Relaxed crystal structures

Eu2CoRu3Ge4 (P-4m2), relaxed in r2SCAN:
{"group": "P-4m2", "cell": {"a": 4.19, "c": 10.264}, "sites": [["Eu", "2g", 0, 0.5, 0.2489], ["Co", "1a", 0, 0, 0], ["Ru", "1b", 0.5, 0.5, 0], ["Ru", "1c", 0.5, 0.5, 0.5], ["Ru", "1d", 0, 0, 0.5], ["Ge", "2g", 0, 0.5, 0.6183], ["Ge", "2g", 0, 0.5, 0.8868]]}

La2Co3RuGe4 (P-4m2), relaxed in r2SCAN:
{"group": "P-4m2", "cell": {"a": 4.151, "c": 10.248}, "sites": [["La", "2g", 0, 0.5, 0.2445], ["Co", "1a", 0, 0, 0], ["Co", "1b", 0.5, 0.5, 0], ["Co", "1c", 0.5, 0.5, 0.5], ["Ru", "1d", 0, 0, 0.5], ["Ge", "2g", 0, 0.5, 0.616], ["Ge", "2g", 0, 0.5, 0.8896]]}

Er2CoRu3Ge4 (P-4m2), relaxed in r2SCAN:
{"group": "P-4m2", "cell": {"a": 4.137, "c": 9.874}, "sites": [["Er", "2g", 0, 0.5, 0.2512], ["Co", "1a", 0, 0, 0], ["Ru", "1b", 0.5, 0.5, 0], ["Ru", "1c", 0.5, 0.5, 0.5], ["Ru", "1d", 0, 0, 0.5], ["Ge", "2g", 0, 0.5, 0.6248], ["Ge", "2g", 0, 0.5, 0.8805]]}

Pr2Mn3CoGe4 (P-4m2), relaxed in r2SCAN:
{"group": "P-4m2", "cell": {"a": 4.161, "c": 10.723}, "sites": [["Pr", "2g", 0, 0.5, 0.2579], ["Mn", "1a", 0, 0, 0], ["Mn", "1b", 0.5, 0.5, 0], ["Mn", "1c", 0.5, 0.5, 0.5], ["Co", "1d", 0, 0, 0.5], ["Ge", "2g", 0, 0.5, 0.62], ["Ge", "2g", 0, 0.5, 0.8629]]}

Pr2Mn3CoGe4 (P-4m2), relaxed in PBEsol:
{"group": "P-4m2", "cell": {"a": 3.977, "c": 10.687}, "sites": [["Pr", "2g", 0, 0.5, 0.2537], ["Mn", "1a", 0, 0, 0], ["Mn", "1b", 0.5, 0.5, 0], ["Mn", "1c", 0.5, 0.5, 0.5], ["Co", "1d", 0, 0, 0.5], ["Ge", "2g", 0, 0.5, 0.6215], ["Ge", "2g", 0, 0.5, 0.873]]}

Gd2CoOs3Ge4 (P-4m2), relaxed in r2SCAN:
{"group": "P-4m2", "cell": {"a": 4.162, "c": 10.066}, "sites": [["Gd", "2g", 0, 0.5, 0.2501], ["Co", "1a", 0, 0, 0], ["Os", "1b", 0.5, 0.5, 0], ["Os", "1c", 0.5, 0.5, 0.5], ["Os", "1d", 0, 0, 0.5], ["Ge", "2g", 0, 0.5, 0.6265], ["Ge", "2g", 0, 0.5, 0.8812]]}

Pr2Fe3CoGe4 (P-4m2), relaxed in r2SCAN:
{"group": "P-4m2", "cell": {"a": 4.111, "c": 10.463}, "sites": [["Pr", "2g", 0, 0.5, 0.2527], ["Fe", "1a", 0, 0, 0], ["Fe", "1b", 0.5, 0.5, 0], ["Fe", "1c", 0.5, 0.5, 0.5], ["Co", "1d", 0, 0, 0.5], ["Ge", "2g", 0, 0.5, 0.6196], ["Ge", "2g", 0, 0.5, 0.8733]]}
